Relaxed structures from a DFT study of the reaction O-H* + SiH(NMe2)3 → O-Si(NMe2)3* + H2 (first ligand exchange) on amorphous SiO2 with 4.1 OH per nm²

They can include metastable forms, forms that only their symmetry keeps from distorting, and reference structures, such as a clean host or a free molecule. Many lattices were held, and may come from another functional. Learned potentials proposed many of the starting structures, and made any amorphous part.

A slab (6 C, 29 H, 3 N, 60 O and 30 Si atoms), relaxed in r2SCAN+rVV10 with the first 34 atoms held:
128
Lattice="12.0481 0 0 -0.1842 12.0409 0 0 0 27.5" pbc="T T F"
H 6.495 8.504 6
H 1.397 2.37 6.221
H 5.891 4.253 6.189
H 11.44 11.547 6.235
O 0.269 11.591 6.618
O 0.771 2.226 6.933
O 8.161 3.645 7.092
H 10.633 4.226 7.212
Si 6.606 3.958 7.436
Si 6.571 8.685 7.449
Si 0.771 0.764 7.654
O 7.192 10.182 7.743
H 2.94 4.14 7.884
Si 9.444 3.98 8.027
O 5.941 2.668 8.148
O 7.549 7.546 8.092
O 5.076 8.57 8.086
O 2.237 0.405 8.21
O 6.488 5.182 8.481
O 9.145 0.083 8.704
O 11.695 0.874 8.784
O 9.067 5.368 8.81
O 3.884 10.753 8.875
O 9.703 2.679 8.951
Si 7.654 6.183 8.968
Si 7.948 10.878 9
Si 3.326 0.06 9.347
Si 10.2 1.178 9.301
Si 4.285 9.267 9.312
O 8.806 9.659 9.647
O 2.968 8.441 9.835
O 6.863 11.426 10.101
O 5.329 9.28 10.562
O 2.308 11.819 10.685
Si 3.016 4.29 9.325
O 2.995 5.885 9.462
O 4.469 1.166 9.66
Si 5.364 2.517 9.668
O 4.387 3.753 9.989
O 1.811 3.555 10.127
O 7.319 6.414 10.537
Si 2.842 7.02 10.57
O 6.526 2.619 10.806
O 10.352 1.098 10.901
Si 9.19 9.475 11.221
O 1.392 6.795 11.268
O 11.733 3.287 11.533
O 10.67 10.001 11.538
Si 1.304 3.303 11.646
O 4.128 7.024 11.573
O 9.035 3.195 11.747
O 8.998 7.959 11.709
Si 7.104 11.497 11.706
Si 10.447 2.383 11.893
Si 4.961 8.394 11.908
O 7.969 0.866 12.042
Si 7.61 2.44 12.002
Si 7.657 7.077 11.967
Si 2.005 0.27 12.144
O 8.166 10.36 12.108
O 1.94 1.907 12.22
O 0.331 11.772 12.39
O 6.405 7.99 12.49
O 1.727 4.571 12.599
Si 1.181 6.111 12.731
O 5.855 11.341 12.724
O 3.972 9.254 12.848
Si 11.411 10.578 12.854
O 7.946 6.047 13.17
O 2.754 11.611 13.278
O 10.705 1.862 13.388
O 11.733 6.086 13.358
O 0.191 9.316 13.435
O 7.133 2.778 13.511
O 1.97 7.17 13.693
O 10.367 11.266 13.918
Si 3.367 10.261 13.96
Si 1.163 8.421 14.388
Si 5.944 11.298 14.376
Si 10.3 0.75 14.484
H 8.02 10.46 14.52
H 0.845 2.633 14.632
Si 8.272 6.463 14.726
O 9.745 7.167 14.733
O 8.749 0.991 14.845
O 6.22 0.752 14.947
Si 7.371 1.885 14.874
Si 11.216 6.511 14.87
O 2.289 9.468 14.888
O 7.132 10.294 14.863
O 4.568 10.686 14.939
H 7.066 8.35 15.12
H 1.851 3.971 15.215
O 7.151 7.416 15.366
O 0.185 7.672 15.448
C 1.392 3.018 15.492
O 8.376 5.115 15.636
H 2.201 2.318 15.745
O 11.245 0.979 15.753
O 11.076 5.238 15.837
H 9.313 4.949 15.885
H 7.549 3.742 16.041
H 0.966 11.62 16.047
H 11.663 4.402 16.098
O 7.262 2.809 16.17
N 0.466 3.227 16.622
Si 11.725 1.717 17.13
C 1.254 11.6 17.098
H 2.345 11.722 17.155
H 1.542 4.861 17.416
H 1.012 10.603 17.494
C 1.201 3.869 17.731
N 0.745 0.6 17.838
H 10.43 4.211 17.924
H 2.077 3.278 18.026
H 8.847 3.435 18.098
N 10.494 2.122 18.217
C 9.888 3.422 18.443
H 8.724 0.997 18.484
H 0.55 3.989 18.599
H 10.237 0.087 18.686
C 9.753 1.049 18.865
C 1.094 0.623 19.244
H 2.165 0.817 19.394
H 9.887 3.661 19.517
H 0.68 11.699 19.72
H 0.528 1.398 19.765
H 9.704 1.21 19.951

A slab (6 C, 29 H, 3 N, 60 O and 30 Si atoms), relaxed in r2SCAN+rVV10 with the first 34 atoms held:
128
Lattice="12.0481 0 0 -0.1842 12.0409 0 0 0 27.5" pbc="T T F"
H 6.495 8.504 6
H 1.397 2.37 6.221
H 5.891 4.253 6.189
H 11.44 11.547 6.235
O 0.269 11.591 6.618
O 0.771 2.226 6.933
O 8.161 3.645 7.092
H 10.633 4.226 7.212
Si 6.606 3.958 7.436
Si 6.571 8.685 7.449
Si 0.771 0.764 7.654
O 7.192 10.182 7.743
H 2.94 4.14 7.884
Si 9.444 3.98 8.027
O 5.941 2.668 8.148
O 7.549 7.546 8.092
O 5.076 8.57 8.086
O 2.237 0.405 8.21
O 6.488 5.182 8.481
O 9.145 0.083 8.704
O 11.695 0.874 8.784
O 9.067 5.368 8.81
O 3.884 10.753 8.875
O 9.703 2.679 8.951
Si 7.654 6.183 8.968
Si 7.948 10.878 9
Si 3.326 0.06 9.347
Si 10.2 1.178 9.301
Si 4.285 9.267 9.312
O 8.806 9.659 9.647
O 2.968 8.441 9.835
O 6.863 11.426 10.101
O 5.329 9.28 10.562
O 2.308 11.819 10.685
Si 3.017 4.29 9.326
O 2.98 5.884 9.469
O 4.467 1.168 9.66
Si 5.364 2.518 9.669
O 4.393 3.759 9.987
O 1.82 3.543 10.129
O 7.319 6.413 10.536
Si 2.835 7.022 10.576
O 6.527 2.613 10.809
O 10.35 1.097 10.901
Si 9.193 9.474 11.221
O 1.388 6.804 11.283
O 11.733 3.292 11.511
O 10.67 10.002 11.547
Si 1.302 3.3 11.646
O 4.128 7.023 11.572
O 9.037 3.193 11.742
O 9.001 7.956 11.704
Si 7.106 11.494 11.705
Si 10.452 2.387 11.887
Si 4.961 8.392 11.907
Si 7.614 2.438 12.003
Si 7.658 7.077 11.964
Si 2.005 0.269 12.144
O 7.969 0.862 12.052
O 8.168 10.358 12.108
O 1.938 1.906 12.226
O 0.335 11.766 12.393
O 6.407 7.991 12.485
O 1.72 4.574 12.594
Si 1.177 6.112 12.745
O 5.857 11.329 12.72
O 3.974 9.243 12.856
Si 11.409 10.581 12.864
O 7.945 6.05 13.169
O 2.767 11.601 13.261
O 10.727 1.878 13.381
O 11.735 6.073 13.388
O 7.144 2.781 13.513
O 0.179 9.314 13.451
O 1.964 7.176 13.706
O 10.368 11.283 13.924
Si 3.372 10.258 13.961
Si 1.158 8.427 14.402
Si 5.961 11.286 14.37
Si 10.341 0.775 14.49
H 8.037 10.446 14.494
H 2.7 3.229 14.565
Si 8.262 6.476 14.723
O 9.74 7.172 14.733
O 6.258 0.739 14.938
O 8.796 1.041 14.879
Si 7.39 1.892 14.878
Si 11.209 6.517 14.89
O 2.284 9.481 14.894
O 7.155 10.288 14.855
O 4.581 10.683 14.936
H 7.072 8.374 15.113
H 3.496 1.113 15.163
H 1.366 3.994 15.432
O 7.143 7.437 15.353
O 0.181 7.676 15.465
C 2.243 3.355 15.552
O 8.348 5.131 15.64
O 11.295 1.001 15.753
H 9.282 4.973 15.9
O 11.034 5.264 15.873
C 3.027 1.166 16.149
N 1.882 2.065 16.113
H 7.509 3.752 16.054
O 7.232 2.816 16.171
H 2.973 3.88 16.186
H 11.477 4.416 16.271
H 2.724 0.159 16.443
Si 0.368 1.653 16.75
H 3.795 1.517 16.853
H 9.679 2.614 16.986
N 11.702 3.187 17.282
H 10.832 11.286 17.38
C 10.315 3.042 17.762
N 0.561 0.484 17.971
H 1.492 3.955 18.005
H 9.917 4.026 18.032
H 0.204 10.42 17.991
C 11.631 11.319 18.119
C 0.451 3.869 18.319
H 0.053 4.877 18.477
H 10.258 2.398 18.65
H 2.207 1.484 18.818
H 2.12 11.76 18.89
C 1.618 0.576 18.96
H 11.177 11.268 19.118
H 0.414 3.333 19.276
H 1.207 0.591 19.98

A slab (6 C, 29 H, 3 N, 60 O and 30 Si atoms), relaxed in r2SCAN+rVV10 with the first 34 atoms held:
128
Lattice="12.0481 0 0 -0.1842 12.0409 0 0 0 27.5" pbc="T T F"
H 6.495 8.504 6
H 1.397 2.37 6.221
H 5.891 4.253 6.189
H 11.44 11.547 6.236
O 0.269 11.59 6.618
O 0.771 2.226 6.933
O 8.161 3.645 7.092
H 10.634 4.226 7.212
Si 6.606 3.958 7.436
Si 6.571 8.685 7.449
Si 0.771 0.764 7.654
O 7.192 10.182 7.744
H 2.94 4.14 7.884
Si 9.444 3.98 8.027
O 5.941 2.668 8.148
O 7.549 7.546 8.092
O 5.076 8.57 8.086
O 2.237 0.405 8.21
O 6.488 5.182 8.481
O 9.145 0.083 8.704
O 11.695 0.874 8.784
O 9.067 5.368 8.81
O 3.884 10.753 8.875
O 9.703 2.679 8.951
Si 7.654 6.183 8.968
Si 7.948 10.878 9
Si 3.326 0.06 9.346
Si 10.2 1.178 9.301
Si 4.285 9.267 9.312
O 8.806 9.659 9.647
O 2.968 8.441 9.835
O 6.863 11.426 10.101
O 5.329 9.28 10.562
O 2.308 11.819 10.685
Si 3.015 4.29 9.325
O 2.991 5.884 9.464
O 4.469 1.166 9.661
Si 5.364 2.517 9.669
O 4.386 3.754 9.99
O 1.81 3.552 10.125
O 7.32 6.414 10.536
Si 2.84 7.02 10.571
O 6.525 2.62 10.809
O 10.353 1.098 10.901
Si 9.19 9.475 11.221
O 1.39 6.796 11.269
O 11.734 3.287 11.535
O 10.67 10.002 11.539
Si 1.304 3.301 11.644
O 4.127 7.024 11.574
O 9.037 3.194 11.747
O 8.999 7.959 11.709
Si 7.104 11.497 11.706
Si 10.447 2.382 11.894
Si 4.961 8.394 11.908
O 7.97 0.866 12.04
Si 7.611 2.44 12.003
Si 7.657 7.077 11.967
Si 2.005 0.269 12.144
O 8.166 10.36 12.108
O 1.941 1.906 12.221
O 0.332 11.771 12.391
O 6.405 7.989 12.49
O 1.729 4.571 12.595
Si 1.181 6.109 12.732
O 5.855 11.343 12.724
O 3.974 9.254 12.849
Si 11.413 10.576 12.855
O 7.948 6.047 13.17
O 2.754 11.61 13.278
O 10.706 1.86 13.389
O 11.735 6.08 13.363
O 0.193 9.313 13.433
O 7.138 2.777 13.513
O 1.971 7.167 13.695
O 10.372 11.264 13.921
Si 3.368 10.261 13.96
Si 1.164 8.419 14.388
Si 5.945 11.3 14.377
Si 10.305 0.748 14.487
H 8.021 10.465 14.529
H 0.819 2.67 14.621
Si 8.272 6.465 14.726
O 9.746 7.168 14.733
O 8.752 0.986 14.845
O 6.223 0.754 14.949
Si 7.377 1.884 14.876
Si 11.216 6.511 14.873
O 2.291 9.465 14.887
O 7.131 10.294 14.863
O 4.567 10.689 14.939
H 7.065 8.352 15.114
H 1.826 4.006 15.21
O 7.152 7.419 15.364
O 0.186 7.672 15.449
C 1.377 3.044 15.478
O 8.375 5.119 15.638
H 2.195 2.346 15.706
O 11.25 0.981 15.756
O 11.071 5.242 15.846
H 9.311 4.954 15.89
H 7.558 3.743 16.044
H 0.983 11.623 15.985
H 11.655 4.408 16.11
O 7.276 2.808 16.174
N 0.468 3.229 16.625
C 1.314 11.603 17.024
H 2.404 11.743 17.038
Si 11.762 1.7 17.132
H 1.539 4.865 17.421
H 1.104 10.601 17.424
C 1.211 3.867 17.731
N 0.817 0.588 17.794
H 10.414 4.148 17.93
H 2.097 3.282 18.009
H 8.866 3.318 18.163
N 10.567 2.072 18.268
C 9.915 3.352 18.482
H 8.847 0.896 18.629
H 0.57 3.973 18.608
H 10.395 0.036 18.775
C 9.89 0.986 18.962
C 1.219 0.609 19.187
H 2.295 0.809 19.293
H 9.934 3.617 19.549
H 0.671 1.38 19.732
H 0.831 11.682 19.668
H 9.884 1.162 20.047

A slab (6 C, 29 H, 3 N, 60 O and 30 Si atoms), relaxed in r2SCAN+rVV10 with the first 34 atoms held:
128
Lattice="12.0481 0 0 -0.1842 12.0409 0 0 0 27.5" pbc="T T F"
H 6.495 8.504 6
H 1.397 2.37 6.221
H 5.891 4.253 6.189
H 11.44 11.547 6.236
O 0.269 11.59 6.618
O 0.771 2.226 6.933
O 8.161 3.645 7.092
H 10.634 4.226 7.212
Si 6.606 3.958 7.436
Si 6.571 8.685 7.449
Si 0.771 0.764 7.654
O 7.192 10.182 7.744
H 2.94 4.14 7.884
Si 9.444 3.98 8.027
O 5.941 2.668 8.148
O 7.549 7.546 8.092
O 5.076 8.57 8.086
O 2.237 0.405 8.21
O 6.488 5.182 8.481
O 9.145 0.083 8.704
O 11.695 0.874 8.784
O 9.067 5.368 8.81
O 3.884 10.753 8.875
O 9.703 2.679 8.951
Si 7.654 6.183 8.968
Si 7.948 10.878 9
Si 3.326 0.06 9.346
Si 10.2 1.178 9.301
Si 4.285 9.267 9.312
O 8.806 9.659 9.647
O 2.968 8.441 9.835
O 6.863 11.426 10.101
O 5.329 9.28 10.562
O 2.308 11.819 10.685
Si 3.002 4.284 9.324
O 2.97 5.878 9.472
O 4.471 1.165 9.661
Si 5.36 2.519 9.668
O 4.375 3.75 9.99
O 1.792 3.536 10.107
O 7.322 6.425 10.534
Si 2.836 7.022 10.573
O 6.526 2.629 10.803
O 10.349 1.1 10.905
Si 9.198 9.485 11.22
O 1.386 6.821 11.281
O 10.674 10.02 11.533
Si 1.302 3.297 11.636
O 11.73 3.281 11.559
O 4.13 7.019 11.567
O 9.005 7.969 11.715
Si 7.1 11.49 11.706
O 9.033 3.185 11.775
Si 10.445 2.369 11.918
Si 4.957 8.392 11.906
O 7.948 0.864 12.046
Si 7.599 2.439 12.008
Si 7.661 7.089 11.961
Si 2.013 0.272 12.146
O 8.173 10.364 12.108
O 1.949 1.908 12.208
O 0.342 11.774 12.406
O 6.401 7.985 12.496
O 1.753 4.582 12.554
Si 1.2 6.109 12.735
O 5.854 11.302 12.719
O 3.955 9.243 12.84
Si 11.411 10.587 12.859
O 7.969 6.045 13.149
O 2.778 11.619 13.27
O 10.704 1.849 13.415
O 11.758 6.052 13.382
O 0.181 9.305 13.418
O 7.098 2.775 13.511
O 1.974 7.176 13.702
O 10.364 11.259 13.928
Si 3.368 10.262 13.954
Si 1.165 8.436 14.377
Si 5.95 11.259 14.371
Si 10.292 0.736 14.518
H 2.45 3.164 14.522
H 8.033 10.445 14.535
H 0.681 3.155 14.644
Si 8.3 6.399 14.709
O 8.726 1 14.828
O 9.78 7.07 14.781
O 6.2 0.719 14.926
Si 7.335 1.864 14.864
Si 11.276 6.493 14.892
O 2.276 9.489 14.882
O 7.142 10.263 14.863
O 4.579 10.64 14.936
C 1.61 3.034 15.209
H 7.08 8.261 15.154
O 7.192 7.329 15.4
O 0.191 7.695 15.449
H 1.639 2.001 15.589
O 8.398 5.006 15.555
O 11.194 0.887 15.84
H 9.316 4.777 15.775
O 11.291 5.201 15.876
H 7.479 3.691 16.064
O 7.181 2.766 16.175
H 11.254 1.763 16.285
N 1.691 4.008 16.288
H 3.779 4.301 16.288
C 2.984 3.944 16.954
Si 0.26 4.542 17.036
H 2.143 6.633 17.115
H 3.236 2.909 17.234
N 11.398 3.186 17.624
H 9.425 2.402 17.695
H 9.519 4.171 17.651
H 2.99 4.549 17.86
C 9.997 3.271 18.041
H 1.117 2.139 18.108
C 1.613 6.743 18.063
H 1.111 7.719 18.057
N 0.664 5.657 18.254
H 11.666 1.273 18.472
C 0.097 2.258 18.48
H 2.358 6.748 18.871
H 9.908 3.311 19.135
H 0.144 2.607 19.522
C -0.07 5.779 19.498
H 11.375 6.698 19.529
H 11.308 4.93 19.639
H 0.621 5.808 20.351
